Relaxed crystal structures

LiZrNi2H6 (P4/mmm), relaxed in PBEsol:
{"group": "P4/mmm", "cell": {"a": 3.267, "c": 6.749}, "sites": [["Zr", "1a", 0, 0, 0], ["Li", "1b", 0, 0, 0.5], ["Ni", "2h", 0.5, 0.5, 0.2569], ["H", "1c", 0.5, 0.5, 0], ["H", "1d", 0.5, 0.5, 0.5], ["H", "4i", 0, 0.5, 0.2311]]}

LiZrNi2H6 (P4/mmm), relaxed in PBEsol:
{"group": "P4/mmm", "cell": {"a": 4.745, "c": 3.224}, "sites": [["Zr", "1a", 0, 0, 0], ["Li", "1c", 0.5, 0.5, 0], ["Ni", "2e", 0, 0.5, 0.5], ["H", "2f", 0, 0.5, 0], ["H", "4k", 0.2337, 0.2337, 0.5]]}

LiZrNi2H5 (P4/mmm), relaxed in PBEsol:
{"group": "P4/mmm", "cell": {"a": 3.267, "c": 6.315}, "sites": [["Zr", "1a", 0, 0, 0], ["Li", "1b", 0, 0, 0.5], ["Ni", "2h", 0.5, 0.5, 0.2685], ["H", "1c", 0.5, 0.5, 0], ["H", "4i", 0, 0.5, 0.2627]]}

LiZrNi2H5 (P4/mmm), relaxed in PBEsol:
{"group": "P4/mmm", "cell": {"a": 3.367, "c": 6.234}, "sites": [["Zr", "1a", 0, 0, 0], ["Li", "1b", 0, 0, 0.5], ["Ni", "2h", 0.5, 0.5, 0.2332], ["H", "1d", 0.5, 0.5, 0.5], ["H", "4i", 0, 0.5, 0.2233]]}

HfZrNi6 (P63/mmc), relaxed in PBEsol:
{"group": "P6_3/mmc", "cell": {"a": 5.223, "c": 8.478}, "sites": [["Hf", "2a", 0, 0, 0], ["Zr", "2c", "1/3", "2/3", 0.25], ["Ni", "6g", 0.5, 0, 0], ["Ni", "6h", 0.8225, 0.645, 0.25]]}
